Computed properties of PdTl2Br6 (Fm-3m)

This crystal was derived from PdTl2F6 (Fm-3m; itself a constructed crystal) by replacing F by Br.

r2SCAN: meta-GGA DFT (our DFT code), gave the structure
HSE06: hybrid DFT (our DFT code), relaxed for itself
PBEsol: plane-wave DFT (our DFT code), relaxed for itself

Computing times, on virtual CPUs of a shared AMD EPYC server
Method | k-points | One run
r2SCAN (our DFT code) | 4×4×4 | 23 s on 1 CPU
PBEsol (our DFT code) | 4×4×4 | 17 s on 1 CPU
r2SCAN+SOC (our DFT code) | 4×4×4 | 45 s on 1 CPU
rMS-RPBEl (VASP) | 4×4×4 | not given
HSE06 (our DFT code) | 3×3×3 | 48 s on 1 CPU
B1WC (VASP) | 3×3×3 | not given
One run is the wall time to compute the 9-atom cell from scratch, at fixed geometry with those k-points, plus any analysis of its bands, orbitals and charges, which differs between methods. Semilocal runs correct the energies, forces and stresses of HSE06 (our DFT code) and B1WC (VASP) for a coarse k-mesh, and a single run's time leaves them out.

Spin-orbit coupling is left out of the properties listed below, though the crystal holds Tl. The formation energy's elemental references include the Br2 molecule. The HSE06 k-mesh is coarse, which can put its gap about 0.05 eV off.

The crystal is cubic (Fm-3m). Its primitive cell in JSON:
{"lattice_angstrom": [[3.6435, 5.1527, -3.6435], [3.6435, 5.1527, 3.6435], [7.2871, 0.0, 0.0]], "species": ["Br", "Br", "Br", "Br", "Br", "Br", "Pd", "Tl", "Tl"], "fractional": [[0.7592, 0.2408, 0.2408], [0.2408, 0.7592, 0.7592], [0.2408, 0.7592, 0.2408], [0.7592, 0.2408, 0.7592], [0.2408, 0.2408, 0.7592], [0.7592, 0.7592, 0.2408], [0.0, 0.0, 0.0], [0.25, 0.25, 0.25], [0.75, 0.75, 0.75]]}

Property | Method and value
Band gap (eV) | r2SCAN gives 0.59, HSE06 gives 1.48, PBEsol gives 0.25
Formation energy (eV/atom) | r2SCAN gives −0.789, HSE06 gives −0.679, PBEsol gives −0.678
Volume per atom (Å³) | r2SCAN gives 30.40, HSE06 gives 31.60, PBEsol gives 28.59
Bulk modulus (GPa) | HSE06 gives 14, PBEsol gives 21

In r2SCAN the gap is direct; the valence edge is mainly Br p; the conduction edge is mainly Br p and Pd d. rMS-RPBEl in the program VASP disagrees on the volume per atom, giving 35.21 Å³. Local-orbital BLYP in the program SIESTA disagrees on the volume per atom, giving 34.95 Å³.

At 0 K, r2SCAN finds a vibration that is very soft or unstable.